Relaxed structures: In0.1875Al0.8125As/In0.5Ga0.5As on InP(001)

Each layer is strained to the substrate's lattice, and an alloy is one quasirandom cell.

A superlattice of the two layers (Al20As48Ga12In16), relaxed in r2SCAN:
96
Lattice="8.3226 0 0 0 8.3226 0 0 0 34.3192" pbc="T T T"
Al 4.177 4.174 0.695
Al 8.304 4.177 0.702
Al 4.179 8.305 0.674
In 8.308 8.3 0.696
As 2.096 4.184 2.056
As 6.225 4.164 2.093
As 2.198 8.304 2.128
As 6.125 8.319 2.163
Al 2.131 2.096 3.438
Al 6.193 2.095 3.473
Al 2.131 6.229 3.471
Al 6.192 6.228 3.481
As 0.009 2.079 4.703
As 0.003 6.245 4.718
As 4.153 2.091 4.907
As 4.159 6.232 4.921
In 0.004 0.004 6.292
Al 4.159 0.003 6.298
In 0.003 4.158 6.289
Al 4.159 4.159 6.291
As 2.179 0.001 7.776
As 6.145 0.002 7.772
As 2.192 4.161 7.757
As 6.132 4.16 7.753
Al 2.129 2.092 9.113
Al 6.194 2.092 9.113
Al 2.129 6.231 9.114
Al 6.194 6.231 9.113
As 0.001 2.175 10.388
As 0.002 6.149 10.393
As 4.161 2.073 10.539
As 4.16 6.251 10.543
In 0.004 0.004 11.877
Al 4.159 0.003 11.921
Al 0.003 4.159 11.856
Al 4.16 4.159 11.883
As 2.087 4.154 13.247
As 6.237 4.159 13.232
As 2.169 0.01 13.373
As 6.155 0.004 13.359
Al 2.104 6.209 14.647
Al 6.221 6.208 14.638
Al 2.105 2.117 14.686
Al 6.222 2.117 14.653
As 8.32 6.158 15.943
As 8.306 2.173 15.98
As 4.166 6.223 16.029
As 4.184 2.097 16.066
Ga 4.176 4.177 17.431
Ga 8.301 4.184 17.407
Ga 4.182 8.301 17.422
In 8.302 8.31 17.455
As 2.073 4.164 18.739
As 6.241 4.239 18.818
As 2.198 0.004 18.852
As 6.124 8.234 18.932
Ga 6.2 6.199 20.329
In 2.124 2.123 20.372
In 6.206 2.113 20.375
In 2.114 6.207 20.366
As 8.203 6.24 21.75
As 0.004 2.074 21.885
As 4.275 6.134 21.872
As 4.165 2.191 22.006
Ga 4.206 4.204 23.402
In 8.285 4.201 23.39
In 4.2 8.285 23.399
In 8.276 8.276 23.396
As 2.187 4.269 24.806
As 6.14 4.166 24.924
As 2.076 8.212 24.918
As 6.239 0.005 25.037
In 2.114 2.113 26.323
Ga 6.202 2.118 26.346
Ga 2.12 6.205 26.314
Ga 6.21 6.214 26.329
As 0.003 6.135 27.629
As 8.216 2.19 27.741
As 4.166 6.244 27.741
As 4.263 2.072 27.853
Ga 4.191 4.195 29.145
Ga 8.282 4.203 29.143
In 8.289 8.286 29.142
Ga 4.203 8.281 29.183
As 2.084 4.168 30.439
As 6.226 4.272 30.565
As 2.172 8.321 30.555
As 6.16 8.207 30.681
In 2.116 2.123 32.07
In 6.211 2.114 32.078
In 2.109 6.204 32.08
Ga 6.204 6.199 32.11
As 8.23 6.133 33.526
As 0.004 2.185 33.605
As 4.246 6.224 33.623
As 4.162 2.09 33.702
